Relaxed point defects in NaNbO2 (P63/mmc)

Each is one defect in a periodic cell, named by the atoms that it adds and removes. Nearby atoms may have rearranged, and its site needn't be the most stable one. Unless it was free, the lattice is the bulk crystal's, which may come from another functional.

Na in place of one O atom (Na25Nb24O47, charge -1, atomic moments summing to 1.7 μB), loosely relaxed in r2SCAN:
96
Lattice="8.871 5.1217 0 0 10.2434 0 0 0 11.5066" pbc="T T T"
Na 1.86 2.795 0.043
Na 0 5.128 0.03
Na 5.909 5.119 0.03
Na 3.006 5.188 0.021
Na 1.507 7.611 0.022
Na 4.362 7.693 0.022
Na 7.017 7.898 0.044
Na 2.964 10.239 0.028
Na 5.868 10.302 0.022
Na 7.36 12.729 0.021
Na 4.512 12.815 0.021
Na 8.858 14.919 0.042
Na 0.015 1.699 0.119
O 1.503 4.332 1.54
O 5.858 6.818 1.542
O 1.51 9.357 1.536
O 4.447 9.383 1.549
O 7.376 9.441 1.541
O 3.004 11.94 1.536
O 7.349 14.458 1.541
O 4.419 4.261 1.551
O 2.956 6.834 1.561
O 5.91 11.948 1.561
O 8.868 11.968 1.551
Nb 0.007 3.434 2.864
Nb 2.941 3.409 2.892
Nb 5.902 3.408 2.897
Nb 1.477 5.989 2.896
Nb 4.428 5.974 2.897
Nb 7.376 5.959 2.866
Nb 2.962 8.54 2.894
Nb 5.925 8.529 2.89
Nb 1.488 11.093 2.861
Nb 4.437 11.09 2.894
Nb 7.391 11.102 2.896
Nb 8.868 13.674 2.892
O 0.002 1.707 4.181
O 2.977 1.726 4.226
O 1.509 4.28 4.229
O 4.434 4.27 4.224
O 2.957 6.833 4.227
O 5.889 6.857 4.228
O 1.471 9.363 4.226
O 4.433 9.391 4.22
O 7.357 9.397 4.227
O 5.911 11.948 4.228
O 8.868 11.95 4.223
O 7.398 14.477 4.23
Na 0 0.004 5.721
Na 1.475 2.559 5.721
Na 4.439 2.571 5.739
Na 2.968 5.123 5.74
Na 5.929 5.133 5.722
Na 1.471 7.674 5.739
Na 4.43 7.695 5.742
Na 7.396 7.681 5.72
Na 5.901 10.241 5.741
Na 8.868 10.225 5.722
Na 2.941 10.252 5.723
Na 7.397 12.793 5.741
O 1.479 0.854 7.319
O 0 3.411 7.317
O 2.96 3.416 7.307
O 1.479 5.962 7.303
O 4.445 5.984 7.303
O 7.396 5.977 7.317
O 0.001 8.532 7.307
O 2.946 8.54 7.304
O 5.911 8.538 7.307
O 4.426 11.104 7.304
O 7.39 11.084 7.303
O 5.926 13.663 7.303
Nb 0.006 1.706 8.63
Nb 2.963 1.712 8.632
Nb 1.489 4.26 8.631
Nb 4.458 4.277 8.614
Nb 0.004 6.806 8.614
Nb 2.96 6.827 8.62
Nb 5.92 6.835 8.631
Nb 1.479 9.383 8.632
Nb 4.422 9.397 8.616
Nb 7.391 9.383 8.632
Nb 5.919 11.949 8.62
Nb 7.405 14.507 8.631
O 3.016 3.446 9.929
O 1.485 5.962 9.948
O 4.444 5.986 9.948
O 0.003 8.469 9.929
O 2.945 8.535 9.949
O 5.859 8.568 9.933
O 4.431 11.107 9.948
O 7.388 11.084 9.949
O 5.929 13.658 9.948
O 1.456 0.866 10.006
O 0.001 3.384 10.009
O 7.42 5.99 10.008

Nb in place of one Na atom (Na23Nb25O48, charge +2, atomic moments summing to 1.8 μB), loosely relaxed in r2SCAN:
96
Lattice="8.871 5.1217 0 0 10.2434 0 0 0 11.5066" pbc="T T T"
Nb 0 0 0
Na 1.513 2.626 0.011
Na 4.433 2.559 0
Na 2.944 5.117 0
Na 4.438 7.681 0
Na 7.359 7.747 0.009
Na 3.069 10.246 0.002
Na 5.925 10.249 0
Na 8.87 10.245 0
O 7.424 4.324 1.441
O 1.45 9.445 1.44
O 0 1.688 1.511
O 8.87 11.955 1.546
O 2.959 1.716 1.558
O 1.474 4.281 1.566
O 4.423 4.269 1.559
O 2.96 6.832 1.553
O 5.911 6.835 1.557
O 4.447 9.392 1.56
O 7.393 9.403 1.565
O 5.91 11.958 1.553
Nb 0.002 8.546 2.847
Nb 1.485 0.871 2.876
Nb 2.958 3.426 2.88
Nb 5.908 3.425 2.856
Nb 1.478 5.986 2.873
Nb 4.429 5.983 2.876
Nb 7.382 5.994 2.876
Nb 2.959 8.546 2.856
Nb 5.91 8.547 2.88
Nb 8.867 8.549 2.873
Nb 4.44 11.107 2.877
Nb 7.389 11.108 2.874
O -0.001 1.711 4.189
O 2.956 1.712 4.195
O 1.474 4.273 4.191
O 4.446 4.273 4.189
O 7.399 4.275 4.168
O 0 6.846 4.179
O 2.952 6.844 4.185
O 5.915 6.834 4.193
O 1.474 9.396 4.171
O 4.424 9.395 4.189
O 7.394 9.397 4.191
O 5.921 11.969 4.187
Na 1.475 7.686 5.747
Na 7.397 12.812 5.747
Na 0 0.001 5.753
Na 1.474 2.555 5.759
Na 4.435 2.562 5.753
Na -0.001 5.122 5.753
Na 2.96 5.119 5.753
Na 5.925 5.121 5.753
Na 4.435 7.683 5.754
Na 7.395 7.68 5.76
Na 2.945 10.245 5.754
Na 5.91 10.247 5.753
O -0.001 3.397 7.327
O 2.95 3.397 7.32
O 1.477 5.969 7.316
O 4.447 5.97 7.318
O 7.397 5.97 7.336
O 0 8.533 7.318
O 2.955 8.532 7.313
O 5.919 8.522 7.323
O 1.471 11.091 7.339
O 4.425 11.093 7.318
O 7.396 11.093 7.315
O 5.915 13.654 7.312
Nb 1.48 4.258 8.633
Nb 4.431 4.259 8.629
Nb 0.002 6.815 8.633
Nb 2.961 6.818 8.627
Nb 1.489 9.373 8.631
Nb 4.441 9.382 8.63
Nb 7.395 9.381 8.633
Nb 5.914 11.94 8.626
Nb 7.385 14.495 8.631
Nb 5.912 6.818 8.651
Nb 8.869 6.819 8.66
Nb 2.961 11.939 8.65
O 1.477 5.963 9.941
O 4.424 5.973 9.947
O 2.96 8.529 9.949
O 4.447 11.096 9.947
O 7.395 11.085 9.941
O 5.911 13.648 9.949
O 0.001 3.411 9.961
O 2.96 3.408 9.953
O 5.912 8.533 9.953
O 0 8.555 9.995
O 7.42 5.921 10.067
O 1.447 11.042 10.067
Na 5.801 5.114 11.504
Na 1.512 7.618 11.497
Na 7.357 12.74 11.496

Nb in place of one Na atom (Na23Nb25O48, charge +4), loosely relaxed in r2SCAN:
96
Lattice="8.871 5.1217 0 0 10.2434 0 0 0 11.5066" pbc="T T T"
Na 1.54 2.671 0
Na -0.001 5.124 0.001
Na 2.955 5.117 0
Na 5.782 5.119 0.001
Nb 8.87 5.123 0.001
Na 4.437 7.681 0.001
Na 7.327 7.798 0.002
Na 5.914 10.25 0
Na 7.331 12.694 0
Na 4.434 12.802 -0.001
O 7.419 4.287 1.387
O 8.867 6.798 1.388
O 1.444 9.409 1.375
O 2.967 1.716 1.545
O 5.9 6.837 1.546
O 8.868 11.937 1.546
O 1.479 4.281 1.565
O 4.42 4.266 1.564
O 2.964 6.818 1.564
O 4.448 9.389 1.565
O 7.385 9.404 1.564
O 5.902 11.945 1.564
Nb 1.482 0.857 2.825
Nb 5.906 3.413 2.844
Nb 7.386 5.978 2.825
Nb 2.962 8.533 2.842
Nb 8.868 8.546 2.844
Nb 8.87 13.653 2.825
Nb 2.962 3.417 2.873
Nb 1.474 5.969 2.872
Nb 4.428 5.981 2.874
Nb 5.905 8.539 2.874
Nb 4.438 11.104 2.873
Nb 7.39 11.091 2.873
O 7.403 4.277 4.126
O 8.869 6.816 4.126
O 1.466 9.398 4.126
O 2.944 1.701 4.167
O 1.468 4.252 4.171
O 4.45 4.269 4.173
O 2.945 6.843 4.171
O 5.928 6.821 4.165
O 4.417 9.393 4.17
O 7.398 9.377 4.173
O 5.922 11.969 4.171
O 8.87 11.966 4.166
Na 0 0 5.752
Na 1.468 2.542 5.753
Na 4.435 2.561 5.753
Na 0 5.122 5.753
Na 2.956 5.119 5.753
Na 5.934 5.121 5.754
Na 1.467 7.699 5.753
Na 4.435 7.683 5.753
Na 7.403 7.665 5.753
Na 2.937 10.245 5.753
Na 5.915 10.247 5.753
Na 7.402 12.823 5.753
O 0 3.399 7.339
O 2.949 3.397 7.335
O 5.927 3.421 7.339
O 1.471 5.988 7.335
O 4.454 5.973 7.336
O 2.942 8.545 7.34
O 5.926 8.523 7.336
O 4.42 11.097 7.335
O 7.405 11.113 7.335
O 7.406 5.968 7.381
O 0 8.551 7.379
O 1.466 11.088 7.379
Nb 1.477 4.273 8.633
Nb 4.433 4.262 8.634
Nb 2.966 6.827 8.633
Nb 4.442 9.383 8.633
Nb 7.398 9.395 8.634
Nb 5.911 11.948 8.634
Nb 0.003 1.713 8.682
Nb 0.002 6.824 8.663
Nb 5.909 6.833 8.665
Nb 1.484 9.385 8.682
Nb 2.962 11.952 8.662
Nb 7.388 14.508 8.683
O 2.968 3.421 9.942
O 1.484 5.961 9.942
O 4.423 5.977 9.942
O 5.907 8.548 9.942
O 4.45 11.1 9.941
O 7.393 11.084 9.942
O 0.002 3.428 9.963
O 2.971 8.528 9.962
O 5.903 13.649 9.962
O 7.427 5.956 10.132
O 0.004 8.569 10.12
O 1.451 11.077 10.12
Na 1.544 7.569 11.505
Na 3.088 10.242 11.505

Nb in place of one Na atom (Na23Nb25O48, charge -2), loosely relaxed in r2SCAN:
96
Lattice="8.871 5.1217 0 0 10.2434 0 0 0 11.5066" pbc="T T T"
Na 5.807 5.107 0.006
Na 7.352 7.779 0.005
O 0.007 1.696 1.463
O 2.966 1.717 1.537
O 1.472 4.27 1.541
O 4.419 4.263 1.543
O 2.953 6.828 1.537
O 5.895 6.839 1.535
O 1.437 9.418 1.462
O 4.435 9.394 1.538
O 7.387 9.405 1.542
O 8.867 11.941 1.537
O 5.908 11.957 1.542
O 7.403 14.513 1.464
Nb 1.476 0.861 2.846
Nb 7.396 5.975 2.834
Nb 8.864 13.661 2.845
Nb 2.951 3.422 2.873
Nb 5.92 3.442 2.853
Nb 1.464 5.975 2.87
Nb 4.42 5.986 2.877
Nb 2.935 8.548 2.851
Nb 5.895 8.54 2.877
Nb 8.85 8.519 2.852
Nb 4.429 11.108 2.871
Nb 7.382 11.098 2.873
O 0 1.69 4.184
O 2.943 1.709 4.194
O 1.462 4.256 4.188
O 4.44 4.27 4.199
O 7.408 4.28 4.184
O 2.938 6.844 4.199
O 5.94 6.812 4.203
O 1.461 9.402 4.175
O 4.413 9.399 4.199
O 7.391 9.385 4.199
O 5.916 11.972 4.189
O 8.862 11.965 4.193
Na 4.424 2.563 5.746
Na 2.952 5.11 5.749
Na 4.445 7.677 5.737
Na 5.922 10.254 5.75
Na 8.864 10.255 5.745
Na 1.448 2.552 5.789
Na 5.947 5.109 5.802
Na 8.864 5.127 5.806
Na 1.462 7.696 5.756
Na 7.42 7.661 5.802
Na 2.938 10.253 5.758
Na 7.386 12.836 5.787
O 1.472 0.849 7.34
O 2.952 3.4 7.277
O 0.002 3.464 7.271
O 1.474 5.969 7.27
O 4.434 5.973 7.261
O 0.003 8.542 7.338
O 2.969 8.53 7.257
O 5.916 8.538 7.261
O 4.44 11.105 7.271
O 7.403 11.108 7.279
O 5.876 13.634 7.273
O 7.45 5.942 7.432
Nb 1.48 4.248 8.609
Nb 4.448 4.269 8.609
Nb 0.013 6.805 8.617
Nb 2.96 6.814 8.597
Nb 5.882 6.848 8.623
Nb 1.526 9.362 8.63
Nb 4.452 9.395 8.598
Nb 7.399 9.377 8.61
Nb 2.985 11.954 8.617
Nb 5.932 11.959 8.609
Nb 0.016 1.615 8.837
Nb 7.479 14.54 8.83
O 1.487 5.948 9.938
O 4.386 5.981 9.945
O 2.99 8.518 9.946
O 5.885 8.576 9.946
O 4.465 11.104 9.937
O 7.403 11.085 9.949
O 0.014 3.424 9.986
O 2.971 3.413 9.95
O 0.131 8.412 10.005
O 1.658 11.042 10.007
O 5.914 13.641 9.985
O 7.128 6.124 10.107
Nb 8.799 5.167 11.241
Na 1.514 2.577 11.491
Na 0.008 5.127 11.482
Na 2.943 5.111 11.481
Na 1.528 7.632 11.503
Na 4.45 7.674 11.475
Na 3.03 10.225 11.503
Na 5.918 10.261 11.481
Na 4.435 12.795 11.481
Na 7.396 12.767 11.492

Nb in place of one Na atom (Na23Nb25O48, charge -4), loosely relaxed in r2SCAN:
96
Lattice="8.871 5.1217 0 0 10.2434 0 0 0 11.5066" pbc="T T T"
Na 1.472 2.595 0.008
Na 4.437 2.581 0.014
Na 2.949 5.106 0.016
Na 4.414 7.696 0.029
Na 8.854 10.235 0.015
Na 5.926 10.257 0.016
Na 7.36 12.789 0.01
Nb 0.107 10.177 0.272
O 1.778 9.221 1.343
O 2.961 1.726 1.505
O 1.464 4.283 1.546
O 7.213 4.344 1.478
O 8.72 6.943 1.481
O 8.859 11.937 1.508
O 5.897 11.954 1.545
O 4.401 4.272 1.552
O 2.985 6.784 1.557
O 5.871 6.855 1.551
O 4.491 9.388 1.556
O 7.375 9.417 1.554
Nb 0.014 8.677 2.625
Nb 1.366 11.022 2.638
Nb 2.928 3.408 2.892
Nb 5.88 3.41 2.887
Nb 1.465 5.991 2.895
Nb 4.417 5.971 2.905
Nb 7.331 6.01 2.886
Nb 2.993 8.519 2.875
Nb 5.91 8.554 2.905
Nb 8.858 8.565 2.888
Nb 4.418 11.101 2.892
Nb 7.387 11.126 2.894
O 1.435 9.417 4.086
O 3.003 1.739 4.238
O 1.469 4.262 4.231
O 4.426 4.268 4.239
O 7.385 4.268 4.18
O 2.951 6.83 4.241
O 8.866 6.838 4.184
O 4.436 9.396 4.241
O 7.389 9.396 4.238
O 8.865 11.877 4.248
O 5.915 11.962 4.232
O 5.89 6.843 4.258
Na 1.485 2.528 5.715
Na 1.445 7.699 5.696
Na 0.008 10.236 5.691
Na 2.925 10.257 5.699
Na 7.426 12.813 5.711
Na 4.447 2.568 5.762
Na 2.942 5.117 5.753
Na 5.934 5.118 5.754
Na 4.416 7.694 5.761
Na 7.403 7.667 5.755
Na 8.87 10.226 5.764
Na 5.914 10.259 5.753
O 0.003 3.406 7.293
O 2.959 3.408 7.301
O 1.471 5.979 7.29
O 4.439 5.984 7.271
O 7.417 5.963 7.304
O 0.011 8.54 7.294
O 2.927 8.55 7.275
O 5.91 8.531 7.273
O 1.48 11.08 7.294
O 4.429 11.096 7.289
O 7.397 11.101 7.304
O 5.932 13.657 7.292
Nb 1.493 4.262 8.628
Nb 4.47 4.29 8.631
Nb 0.021 6.832 8.649
Nb 2.971 6.827 8.622
Nb 5.935 6.82 8.645
Nb 4.441 9.376 8.622
Nb 7.39 9.359 8.632
Nb 2.965 11.931 8.648
Nb 5.925 11.944 8.629
Nb 0.036 1.695 8.656
Nb 1.487 9.379 8.666
Nb 7.428 14.498 8.657
O 0.003 3.424 9.98
O 2.972 3.422 9.971
O 1.478 5.955 9.969
O 4.42 5.994 9.992
O 2.973 8.524 9.981
O 5.891 8.543 9.991
O 4.454 11.104 9.967
O 7.392 11.083 9.97
O 5.914 13.649 9.979
O 7.446 5.947 10.071
O 0.01 8.535 10.068
O 1.483 11.08 10.068
Na 5.844 5.153 11.495
Na 1.529 7.564 11.49
Na 7.332 7.726 11.496
Na 3.086 10.261 11.487

Nb in place of one Na atom (Na23Nb25O48, charge +3, atomic moments summing to 0.9 μB), loosely relaxed in r2SCAN:
96
Lattice="8.871 5.1217 0 0 10.2434 0 0 0 11.5066" pbc="T T T"
Nb 0 0 0
Na 4.435 2.561 0
Na 0 5.122 0
Na 2.965 5.117 0
Na 5.832 5.118 0
Na 1.535 7.581 0.011
Na 4.435 7.683 0
Na 3.038 10.248 0
Na 5.905 10.248 0
Na 7.34 12.715 0.011
O 8.862 6.778 1.412
O 1.43 9.384 1.444
O 5.909 6.826 1.548
O 2.963 11.947 1.548
O 7.426 14.505 1.464
O 1.481 4.271 1.558
O 4.432 4.258 1.562
O 0.001 6.812 1.559
O 2.967 6.811 1.567
O 4.438 9.382 1.561
O 7.388 9.396 1.558
O 5.905 11.938 1.567
Nb 8.87 8.534 2.848
Nb 1.482 11.088 2.844
Nb 2.962 3.408 2.872
Nb 1.479 5.963 2.878
Nb 4.436 5.97 2.875
Nb 7.384 5.962 2.85
Nb 2.958 8.519 2.858
Nb 5.907 8.53 2.872
Nb 4.435 11.092 2.875
Nb 7.391 11.085 2.879
Nb 5.911 13.642 2.863
Nb 8.867 13.63 2.87
O 8.869 6.814 4.143
O 1.471 4.245 4.176
O 4.446 4.261 4.18
O 0.001 6.822 4.188
O 2.955 6.828 4.181
O 5.926 6.818 4.175
O 1.472 9.388 4.157
O 4.424 9.383 4.177
O 7.399 9.369 4.177
O 2.948 11.94 4.174
O 5.916 11.952 4.182
O 7.397 14.509 4.162
Na 1.472 2.549 5.748
Na -0.001 0 5.753
Na 4.435 2.561 5.753
Na 0 5.122 5.753
Na 2.953 5.121 5.753
Na 5.924 5.121 5.756
Na 1.471 7.694 5.756
Na 4.435 7.682 5.753
Na 7.399 7.671 5.75
Na 2.946 10.244 5.751
Na 5.917 10.245 5.753
Na 7.399 12.816 5.759
O 1.473 0.856 7.345
O 2.954 3.414 7.324
O 5.923 3.426 7.333
O 1.472 5.996 7.33
O 4.446 5.982 7.33
O 2.944 8.547 7.331
O 5.915 8.538 7.325
O 8.87 8.544 7.317
O 4.425 11.103 7.328
O 7.4 11.12 7.331
O 7.398 5.978 7.351
O 0.002 8.552 7.363
Nb 0.005 1.737 8.637
Nb 2.959 1.724 8.643
Nb 1.478 4.278 8.628
Nb 4.435 4.274 8.632
Nb 2.964 6.837 8.635
Nb 5.911 6.848 8.649
Nb 4.433 9.393 8.631
Nb 7.392 9.401 8.629
Nb 5.909 11.957 8.635
Nb 7.388 4.276 8.663
Nb 0.001 6.832 8.659
Nb 1.488 9.402 8.657
O 2.966 3.428 9.94
O 1.483 5.969 9.948
O 4.433 5.983 9.946
O 5.904 8.555 9.94
O 8.87 8.553 9.949
O 4.438 11.107 9.943
O 7.39 11.094 9.949
O 1.444 0.861 10.042
O 5.907 3.418 9.959
O 2.962 8.54 9.959
O 7.441 5.982 10.062
O 0.009 8.588 10.095
Na 1.531 2.65 11.495
Na 7.335 7.784 11.495

Nb in place of one Na atom (Na23Nb25O48, charge +1, atomic moments summing to 2.7 μB), loosely relaxed in r2SCAN:
96
Lattice="8.871 5.1217 0 0 10.2434 0 0 0 11.5066" pbc="T T T"
Nb -0.001 0.001 0
Na 1.502 2.602 0
Na 4.435 2.56 0
Na -0.001 5.122 0
Na 2.957 5.122 0
Na 5.866 5.121 0
Na 1.503 7.641 0
Na 4.436 7.682 0
Na 7.368 7.724 0
Na 3.004 10.243 0
Na 5.913 10.245 0
Na 7.369 12.763 0
O -0.001 1.685 1.538
O 7.411 4.28 1.537
O 1.459 9.401 1.537
O 2.955 1.707 1.557
O 1.477 4.272 1.556
O 4.432 4.266 1.557
O -0.001 6.83 1.557
O 2.959 6.828 1.557
O 5.914 6.829 1.556
O 4.438 9.388 1.557
O 7.392 9.393 1.557
O 5.91 11.951 1.556
Nb 1.486 0.86 2.895
Nb -0.001 3.425 2.877
Nb 2.954 3.415 2.878
Nb 5.905 3.411 2.877
Nb 1.475 5.974 2.878
Nb 4.433 5.977 2.878
Nb 7.379 5.983 2.895
Nb 2.963 8.533 2.877
Nb 5.911 8.536 2.878
Nb 4.434 11.099 2.878
Nb 7.39 11.098 2.878
Nb 8.869 13.647 2.895
O -0.001 1.711 4.197
O 2.959 1.709 4.201
O 1.477 4.267 4.197
O 4.435 4.267 4.195
O 7.389 4.267 4.197
O 0 6.825 4.201
O 2.955 6.83 4.195
O 5.91 6.831 4.201
O 1.481 9.388 4.197
O 4.434 9.39 4.196
O 7.393 9.389 4.195
O 5.914 11.952 4.196
Na 0 0.001 5.753
Na 1.479 2.563 5.754
Na 4.435 2.561 5.753
Na 0 5.122 5.753
Na 2.957 5.122 5.753
Na 5.911 5.122 5.753
Na 1.479 7.681 5.753
Na 4.435 7.683 5.753
Na 7.391 7.685 5.753
Na 2.959 10.244 5.754
Na 5.914 10.244 5.753
Na 7.391 12.802 5.753
O 1.481 0.855 7.31
O 0 3.418 7.306
O 2.956 3.413 7.31
O 5.912 3.413 7.306
O 1.478 5.976 7.311
O 4.437 5.976 7.311
O 7.389 5.977 7.31
O 0 8.533 7.309
O 2.961 8.534 7.306
O 5.915 8.536 7.311
O 4.435 11.097 7.311
O 7.394 11.098 7.311
Nb 0.001 1.719 8.612
Nb 1.48 4.267 8.628
Nb 4.435 4.266 8.628
Nb 0.002 6.821 8.63
Nb 2.959 6.828 8.629
Nb 5.908 6.835 8.63
Nb 1.491 9.381 8.612
Nb 4.438 9.389 8.629
Nb 7.394 9.389 8.629
Nb 5.916 11.949 8.629
Nb 2.966 11.955 8.629
Nb 7.386 14.505 8.613
O 0 3.414 9.95
O 5.915 3.415 9.949
O 1.478 5.972 9.95
O 4.433 5.978 9.95
O 2.957 8.536 9.95
O 4.438 11.099 9.95
O 7.394 11.094 9.95
O 1.459 0.842 9.968
O 2.96 3.415 9.95
O 7.411 5.965 9.969
O 5.912 8.538 9.95
O 0 8.559 9.97

Nb in place of one Na atom (Na23Nb25O48, charge -1, atomic moments summing to 0.9 μB), loosely relaxed in r2SCAN:
96
Lattice="8.871 5.1217 0 0 10.2434 0 0 0 11.5066" pbc="T T T"
Na 5.812 5.114 0.003
Na 7.347 7.774 0.004
O 2.964 1.715 1.54
O 1.472 4.273 1.544
O 4.416 4.267 1.55
O 7.392 4.295 1.491
O 2.961 6.825 1.546
O 8.854 6.813 1.491
O 1.446 9.414 1.479
O 4.441 9.387 1.547
O 7.383 9.406 1.549
O 8.868 11.944 1.54
O 5.905 11.955 1.544
O 5.897 6.839 1.557
Nb 1.474 0.859 2.849
Nb 8.863 13.665 2.846
Nb 2.949 3.42 2.871
Nb 5.907 3.421 2.858
Nb 1.47 5.975 2.869
Nb 4.426 5.977 2.875
Nb 7.384 5.982 2.863
Nb 2.945 8.541 2.851
Nb 5.906 8.543 2.876
Nb 8.863 8.543 2.858
Nb 4.43 11.102 2.87
Nb 7.382 11.101 2.871
O 2.941 1.71 4.186
O 1.468 4.265 4.188
O 4.438 4.272 4.189
O 7.394 4.277 4.173
O 2.945 6.836 4.186
O 5.918 6.826 4.193
O 8.865 6.827 4.171
O 1.466 9.397 4.166
O 4.421 9.396 4.187
O 7.39 9.388 4.188
O 5.911 11.964 4.188
O 8.861 11.966 4.183
Na 4.443 7.678 5.743
Na 8.862 10.258 5.75
Na 1.45 2.555 5.789
Na 4.42 2.563 5.751
Na 2.953 5.111 5.758
Na 5.939 5.109 5.8
Na 8.867 5.124 5.794
Na 1.465 7.689 5.755
Na 7.417 7.668 5.8
Na 2.944 10.253 5.755
Na 5.921 10.253 5.758
Na 7.384 12.831 5.787
O 2.952 3.401 7.282
O 0.001 3.461 7.278
O 1.474 5.969 7.278
O 4.436 5.973 7.268
O 0.006 8.539 7.331
O 2.976 8.526 7.258
O 5.917 8.538 7.267
O 1.476 11.089 7.332
O 4.438 11.104 7.278
O 7.403 11.108 7.284
O 5.877 13.635 7.279
O 7.443 5.944 7.405
Nb 1.481 4.247 8.614
Nb 4.444 4.267 8.613
Nb 0.012 6.81 8.62
Nb 2.96 6.812 8.6
Nb 5.893 6.844 8.623
Nb 1.535 9.356 8.612
Nb 4.453 9.395 8.6
Nb 7.398 9.379 8.614
Nb 2.978 11.954 8.619
Nb 5.932 11.958 8.613
Nb 0.017 1.622 8.79
Nb 7.469 14.533 8.783
O 1.485 5.951 9.938
O 4.393 5.981 9.942
O 2.991 8.517 9.939
O 5.888 8.571 9.943
O 4.461 11.104 9.936
O 0.011 3.412 9.984
O 2.968 3.41 9.952
O 0.126 8.439 10.01
O 1.634 11.035 10.011
O 7.404 11.089 9.951
O 5.92 13.648 9.983
O 7.16 6.107 10.096
Nb 8.811 5.163 11.284
Na 1.51 2.578 11.495
Na 0.006 5.125 11.477
Na 2.944 5.111 11.475
Na 1.533 7.632 11.5
Na 4.453 7.672 11.471
Na 3.031 10.222 11.501
Na 5.917 10.261 11.476
Na 4.435 12.797 11.477
Na 7.392 12.771 11.495

Nb in place of one O atom (Na24Nb25O47, charge +1), loosely relaxed in r2SCAN:
96
Lattice="8.871 5.1217 0 0 10.2434 0 0 0 11.5066" pbc="T T T"
Na 5.92 5.134 0.012
Na 8.864 10.234 0.012
Na 2.947 10.251 0.011
Nb 0.035 1.624 1.266
O 2.953 6.833 1.547
O 5.912 11.958 1.547
O 2.914 1.722 1.582
O 1.47 4.225 1.569
O 4.438 4.273 1.559
O 7.436 4.314 1.568
O 5.942 6.85 1.584
O 1.44 9.431 1.575
O 4.426 9.398 1.559
O 7.386 9.36 1.578
O 8.87 11.952 1.557
Nb 2.975 3.432 2.899
Nb 5.922 3.418 2.877
Nb 1.481 5.971 2.877
Nb 4.428 5.987 2.88
Nb 2.945 8.534 2.881
Nb 5.884 8.556 2.901
Nb 4.437 11.112 2.883
Nb 7.381 11.098 2.878
Nb 8.868 13.637 2.896
Nb 8.861 8.557 3.029
Nb 7.357 5.976 3.054
Nb 1.515 11.085 3.07
O 1.552 4.292 4.237
O 4.455 4.282 4.19
O -0.001 6.808 4.187
O 2.952 6.829 4.186
O 5.844 6.892 4.248
O 1.455 9.303 4.249
O 4.413 9.406 4.196
O 7.313 9.418 4.239
O 5.917 11.958 4.187
O 7.414 14.435 4.244
O 3.028 1.776 4.253
O 8.869 6.833 4.392
Na 1.503 2.582 5.812
Na 4.465 2.586 5.76
Na 2.989 5.131 5.754
Na 5.928 5.132 5.761
Na 1.47 7.646 5.758
Na 4.407 7.706 5.76
Na 7.365 7.702 5.811
Na 8.869 10.222 5.755
Na 2.945 10.252 5.765
Na 5.882 10.254 5.756
Na 7.4 12.771 5.755
Na 8.868 15.335 5.813
O 1.475 0.855 7.321
O 2.974 3.423 7.296
O 1.485 5.956 7.286
O 4.447 5.986 7.29
O 7.396 5.977 7.322
O 0 8.514 7.292
O 2.943 8.537 7.289
O 5.897 8.544 7.298
O 8.87 8.53 7.323
O 4.426 11.106 7.29
O 7.386 11.078 7.287
O 5.93 13.659 7.288
Nb 0.002 1.705 8.644
Nb 1.49 4.269 8.614
Nb 4.461 4.28 8.6
Nb 0.002 6.794 8.594
Nb 2.958 6.827 8.612
Nb 5.908 6.835 8.617
Nb 1.48 9.375 8.611
Nb 4.415 9.401 8.604
Nb 7.384 9.39 8.616
Nb 5.915 11.948 8.613
Nb 2.967 11.955 8.615
Nb 7.395 14.497 8.611
O 3.044 3.463 9.897
O 1.483 5.958 9.938
O 4.445 5.986 9.939
O 0.001 8.422 9.887
O 2.941 8.536 9.94
O 5.833 8.582 9.905
O 4.426 11.108 9.94
O 7.388 11.081 9.938
O 5.93 13.659 9.939
O 1.475 0.853 9.975
O 0 3.411 9.977
O 7.396 5.974 9.976
Na 1.766 2.748 11.303
Na 7.105 7.859 11.327
Na 8.865 15.003 11.271
Na 2.987 5.165 11.503
Na 1.499 7.636 11.502
Na 4.387 7.688 11.504
Na 5.882 10.288 11.504
Na 4.479 12.81 11.504
Na 7.37 12.757 11.502
